Relaxed surfaces of CrZnF5 (C2/c)

Miller indices refer to the conventional cell with roughly a = 7.4 Å, b = 7.3 Å, c = 7.2 Å, beta = 122.7°. A slab's termination, or an adsorbate's site, needn't be the most stable one. Unless it was free, the lattice is the bulk crystal's, which may come from another functional.

A (110) slab (12 Cr, 60 F and 12 Zn atoms), relaxed in r2SCAN+U with the first 32 atoms held:
84
Lattice="7.2131 0 0 3.5706 9.7152 0 0 0 28.6872" pbc="T T F"
Zn 3.571 1.333 11.942
Zn 7.177 1.333 11.942
Zn 5.356 6.191 11.942
Zn 8.962 6.191 11.942
F 1.717 2.308 12.763
F 7.109 7.166 12.763
F 5.323 1.998 13.029
F 5.763 4.688 13.016
F 3.502 6.856 13.029
F 3.942 9.545 13.016
F 3.164 0.046 13.267
F 8.555 4.904 13.267
F 3.553 3.8 13.998
F 8.944 8.657 13.998
Cr 1.749 3.397 14.344
Cr 5.356 3.397 14.344
Cr 3.535 8.255 14.344
Cr 7.141 8.255 14.344
F 7.159 2.995 14.689
F 5.338 7.852 14.689
F 2.156 1.89 15.42
F 7.548 6.748 15.42
F 4.949 2.106 15.671
F 5.388 4.796 15.658
F 3.128 6.964 15.671
F 3.567 9.654 15.658
F 1.782 4.486 15.924
F 7.174 9.344 15.924
Zn 1.749 0.603 16.745
Zn 5.356 0.603 16.745
Zn 3.535 5.461 16.745
Zn 7.141 5.461 16.745
F 3.674 2.879 7.946
F 3.632 5.209 7.942
F 9.012 8.306 7.917
F 5.252 9.659 7.947
F 8.083 2.694 8.341
F 8.114 5.487 8.32
Zn 2.506 6.62 8.318
Zn 2.476 1.562 8.438
F 4.338 7.391 8.78
F 4.363 0.773 8.877
F 5.8 4.169 8.887
Cr 3.989 4.048 9.388
Cr 7.582 4.107 9.501
F 6.916 8.225 9.591
Cr 5.082 8.822 9.644
Cr 8.667 9.008 9.648
F 10.53 9.641 9.895
F 2.172 4.062 10.103
F 9.309 7.275 10.394
F 2.119 0.81 10.484
F 4.193 2.72 10.743
F 4.094 5.4 10.737
F 7.026 2.765 10.785
F 7.268 5.47 10.852
F 5.021 7.967 11.304
F 4.973 0.029 11.377
F 5.739 6.766 17.31
F 9.262 8.543 17.383
F 3.444 1.324 17.835
F 3.686 4.029 17.902
F 6.518 4.074 17.944
F 6.618 1.394 17.95
F 8.592 5.985 18.203
F 4.973 9.234 18.293
F 1.327 2.732 18.585
F 3.752 6.868 18.793
Cr 5.616 7.502 19.039
Cr 9.201 7.688 19.044
F 7.367 8.284 19.097
Cr 3.13 2.688 19.186
Cr 6.722 2.746 19.299
F 4.912 2.625 19.8
F 6.349 6.022 19.811
F 9.945 9.119 19.907
Zn 8.236 5.233 20.249
F 2.629 4.101 20.346
Zn 0.993 0.175 20.369
F 2.598 1.307 20.367
F 7.079 1.585 20.745
F 7.038 3.915 20.741
F 9.03 6.85 20.74
F 5.27 8.203 20.77

A (001) slab (8 Cr, 40 F and 8 Zn atoms), relaxed in r2SCAN+U with the first 22 atoms held:
56
Lattice="5.1878 0 0 -0.0887 10.3752 0 0 0 26.785" pbc="T T F"
F 3.634 1.052 11.559
F 3.59 6.24 11.559
Cr 0 0 11.829
Zn 2.572 2.594 11.829
Cr -0.044 5.188 11.829
Zn 2.527 7.781 11.829
F 1.509 4.135 12.1
F 1.465 9.323 12.1
F 4.135 3.881 12.809
F 4.091 9.068 12.809
F 0.256 1.012 13.392
F 0.212 6.2 13.392
F 2.565 2.297 13.976
F 2.52 7.484 13.976
F 2.287 4.92 14.685
F 2.243 10.108 14.685
Cr 1.266 1.277 14.956
Zn 3.838 3.871 14.956
Cr 1.222 6.465 14.956
Zn 3.793 9.058 14.956
F 0.2 2.822 15.226
F 0.156 8.009 15.226
F 2.492 2.804 7.46
F 4.845 4.903 7.56
F 0.185 10.255 7.955
F 5.01 7.609 8.263
F 4.935 2.41 8.532
Cr 3.66 3.796 8.557
F 2.459 5.31 8.643
F 2.923 0.238 8.691
Zn 1.416 1.477 8.655
Cr 4.029 9.173 8.736
Zn 0.708 6.006 8.833
F 2.742 8.169 9.703
F 2.602 2.931 9.885
F 4.83 4.509 10.046
F 4.935 9.265 10.316
F 1.02 1.286 10.852
F 0.966 6.517 10.857
F 5.152 0.229 15.913
F 5.108 5.469 15.95
F 2.287 6.675 16.489
F 2.009 1.529 16.722
F 3.537 3.801 16.913
F 3.311 8.921 17.035
Zn 0.52 0.481 17.927
Cr 2.275 7.675 18.028
F 1.107 3.758 18.063
Cr 2.686 2.706 18.222
Zn 4.868 5.079 18.158
F 0.955 9.044 18.248
F 4.148 1.467 18.296
F 3.737 6.66 18.559
F 1.097 6.426 18.793
F 1.672 1.435 19.222
F 3.614 3.904 19.335

A (10-2) slab (12 Cr, 60 F and 12 Zn atoms), relaxed in r2SCAN+U with the first 28 atoms held:
84
Lattice="7.368 0 0 0 12.6649 0 0 0 24.1084" pbc="T T F"
F 5.524 6.205 10.746
F 1.844 12.538 10.746
F 0.204 1.949 11.109
F 7.164 8.282 11.109
Cr 0 0.041 11.153
Zn 3.684 0.041 11.153
F 3.153 3.207 11.153
F 0.204 4.465 11.196
Cr 0 6.373 11.153
Zn 3.684 6.373 11.153
F 4.215 9.54 11.153
F 7.164 10.797 11.196
F 5.524 0.209 11.559
F 1.844 6.541 11.559
F 5.528 3.049 12.55
F 1.84 9.382 12.55
F 3.888 5.126 12.912
F 3.48 11.458 12.912
F 0.531 0.051 12.956
F 3.48 1.309 12.999
Zn 0 3.217 12.956
Cr 3.684 3.217 12.956
F 6.837 6.384 12.956
F 3.888 7.641 12.999
Zn 0 9.55 12.956
Cr 3.684 9.55 12.956
F 1.84 3.385 13.362
F 5.528 9.718 13.362
F 1.864 6.265 7.022
F 5.504 12.598 7.022
F 1.893 0.211 7.415
F 5.474 6.543 7.415
F 3.955 2.458 7.518
F 3.413 8.79 7.518
Cr 7.341 0.064 7.577
F 7.147 1.909 7.622
Cr 0.027 6.397 7.577
F 0.22 8.241 7.621
F 7.206 4.55 7.695
F 0.161 10.882 7.695
Zn 3.798 0.428 7.808
Zn 3.569 6.761 7.808
F 1.817 2.938 8.966
F 5.551 9.27 8.966
F 3.494 5.08 9.067
F 3.874 11.413 9.068
Zn 7.325 3.191 9.239
Zn 0.043 9.523 9.238
F 6.794 0.051 9.333
Cr 3.653 3.16 9.265
F 0.574 6.384 9.333
Cr 3.715 9.493 9.265
F 3.884 1.268 9.627
F 3.484 7.601 9.628
F 5.484 3.381 9.654
F 1.883 9.713 9.654
F 7.168 1.99 14.481
F 1.801 6.21 14.454
F 0.2 8.323 14.481
F 5.568 12.543 14.454
Cr 0.031 0.098 14.843
F 4.258 3.208 14.775
Cr 7.337 6.431 14.843
F 3.11 9.539 14.775
Zn 3.727 0.067 14.87
Zn 3.641 6.4 14.87
F 7.178 4.511 15.041
F 0.19 10.843 15.041
F 1.867 0.32 15.143
F 5.501 6.653 15.143
Zn 7.254 2.83 16.3
Zn 0.115 9.162 16.3
F 3.523 5.041 16.414
F 3.846 11.374 16.413
F 3.905 1.35 16.487
Cr 3.711 3.194 16.531
F 3.464 7.682 16.487
Cr 3.657 9.527 16.531
F 7.097 0.801 16.59
F 0.271 7.133 16.59
F 1.791 3.048 16.693
F 5.578 9.381 16.694
F 5.548 3.326 17.087
F 1.82 9.658 17.086

A (10-1) slab (8 Cr, 40 F and 8 Zn atoms), relaxed in r2SCAN+U with the first 22 atoms held:
56
Lattice="7.2696 0 0 0 7.368 0 0 0 26.8462" pbc="T T F"
F 0.148 5.528 11.416
F 3.782 5.524 11.416
Zn 0.092 0 11.852
Cr 3.727 0 11.852
Cr 0.092 3.684 11.852
Zn 3.727 3.684 11.852
F 0.036 1.84 12.288
F 3.671 1.844 12.288
F 1.771 3.888 12.761
F 5.405 7.164 12.761
F 6.476 4.215 13.423
F 2.841 6.837 13.423
F 3.912 3.888 14.085
F 0.277 7.164 14.085
F 2.011 1.844 14.558
F 5.646 1.84 14.558
Cr 1.955 0 14.994
Zn 5.59 0 14.994
Zn 1.955 3.684 14.994
Cr 5.59 3.684 14.994
F 1.9 5.524 15.43
F 5.535 5.528 15.43
F 6.418 7.055 7.134
F 7.265 3.783 7.972
F 1.823 1.864 8.106
F 3.611 7.217 8.053
F 5.351 1.927 8.22
Cr 5.453 0.038 8.606
Cr 1.704 3.642 8.669
Zn 1.808 0.066 8.848
Zn 5.475 3.675 8.893
F 1.723 5.496 8.858
F 5.42 5.544 9.098
F 3.452 3.541 9.491
F 7.177 0.269 9.625
F 4.672 0.531 10.343
F 1.046 3.117 10.311
F 2.035 0.187 10.955
F 5.657 3.474 10.972
F 3.66 0.21 15.875
F 0.012 3.497 15.892
F 1.002 0.567 16.535
F 4.645 3.153 16.503
F 2.14 3.415 17.222
F 5.865 0.143 17.355
F 3.897 5.508 17.749
Zn 3.842 0.009 17.953
Zn 0.24 3.618 17.998
F 0.324 5.556 17.988
Cr 0.344 0.042 18.177
Cr 3.864 3.646 18.24
F 3.966 1.757 18.626
F 0.224 1.82 18.74
F 5.706 3.835 18.793
F 2.052 7.269 18.875
F 2.899 3.997 19.712
